Relaxed structures: Cmcm BaPd(111) on P63/mmc NiSb(10-10)

1 cell of BaPd(111) on 2 of NiSb(10-10), with [10-1] along [1-21-3]; the film is strained by +2.4% and +0.1% in the plane and −0.9% along its normal. The learned potential PET-MAD placed the film on the substrate, for up to three pairs of terminations. DFT then relaxed up to 6 Å on each side of the interface, with the rest of the substrate held and the rest of the film rigid, and the same atoms of each slab alone.

The interface (8 Ba, 16 Ni, 8 Pd and 16 Sb atoms), relaxed in r2SCAN+rVV10:
48
Lattice="3.9148 5.1015 0 -3.9148 5.1015 0 0 0 38.4" pbc="T T F"
Sb 0.001 1.274 7.248
Sb 0.001 6.376 7.248
Ni -1.959 5.131 8.409
Ni 1.956 5.131 8.409
Ni -1.957 7.62 8.407
Ni 1.958 7.62 8.407
Sb -0.001 3.825 9.332
Sb -0.001 8.927 9.332
Sb -1.958 6.377 10.608
Sb 1.957 6.377 10.608
Ni 0 2.559 11.682
Ni -0.001 5.094 11.681
Ni 0.001 7.66 11.682
Ni -0.001 10.195 11.681
Sb -1.957 3.826 12.802
Sb 1.957 3.826 12.802
Sb 0 1.275 13.932
Sb 0 6.377 13.932
Ni -1.958 2.55 15.032
Ni -1.959 5.102 15.035
Ni 1.956 2.551 15.072
Ni 1.958 5.102 15.071
Sb -0.015 3.836 16.165
Sb 0.018 8.915 16.167
Sb -1.94 6.38 17.363
Sb 1.965 6.374 17.359
Ni -0.012 2.551 18.374
Ni -3.855 5.08 18.383
Ni -0.042 5.085 18.418
Ni 0.038 7.647 18.408
Sb 1.965 3.877 19.347
Sb -1.929 3.744 19.671
Pd -0.339 8.713 21.286
Ba 0.567 1.524 21.389
Ba 0.534 5.81 21.865
Pd -1.821 3.786 22.401
Pd -1.83 5.707 24.305
Ba -0.53 8.741 24.487
Ba -0.56 2.708 25.195
Pd 0.777 5.784 25.262
Pd 0.862 7.802 27.305
Ba -1.71 5.739 27.527
Ba 2.143 4.84 28.088
Pd -0.438 2.765 28.419
Pd -0.307 4.901 30.286
Ba 1.057 7.935 30.557
Pd 2.45 4.949 31.039
Ba 1.015 1.966 31.22

The strained slab of Cmcm BaPd(111) alone (8 Ba and 8 Pd atoms), relaxed in r2SCAN+rVV10:
16
Lattice="3.9148 5.1015 0 -3.9148 5.1015 0 0 0 23.04" pbc="T T F"
Ba 0.645 1.404 6.575
Pd -0.741 8.621 6.767
Ba 0.599 5.634 7.281
Pd -1.955 3.563 7.553
Pd -1.889 5.705 9.412
Ba -0.511 8.721 9.725
Ba -0.57 2.726 10.308
Pd 0.752 5.768 10.503
Pd 0.904 7.8 12.504
Ba -1.669 5.736 12.726
Ba 2.184 4.837 13.287
Pd -0.396 2.762 13.618
Pd -0.266 4.899 15.485
Ba 1.099 7.932 15.756
Pd 2.491 4.946 16.238
Ba 1.056 1.964 16.419
